Relaxed point defects in Ho2SmNi2 (C2/m)

Each is one defect in a periodic cell, named by the atoms that it adds and removes. Nearby atoms may have rearranged, and its site needn't be the most stable one. Unless it was free, the lattice is the bulk crystal's, which may come from another functional.

One interstitial H atom (HHo8Ni8Sm4), relaxed in r2SCAN with the lattice free:
21
Lattice="6.6286 -1.8198 0.0298 0.0022 7.2873 -0.0013 4.1126 -5.466 9.355" pbc="T T T"
Ho 4.89 1.816 0.034
Ho 4.895 5.474 0.049
Ni 6.77 0.005 1.209
Ni 6.745 3.642 1.366
Ni 2.671 1.809 1.992
Ni 2.662 5.482 2.046
Sm 4.497 3.643 3.049
Sm 4.587 0.006 3.075
Ho 7.643 -1.774 3.362
Ho 7.635 1.786 3.373
H 6.651 0.001 4.159
Ho 3.044 -1.814 5.982
Ho 3.084 1.816 6.023
Sm 6.182 -3.639 6.331
Sm 6.206 -0.001 6.327
Ni 8.083 -5.463 7.311
Ni 8.086 -1.817 7.342
Ni 3.982 -3.637 7.989
Ni 3.96 -0.001 8.054
Ho 5.871 -5.471 9.347
Ho 5.871 -1.811 9.348
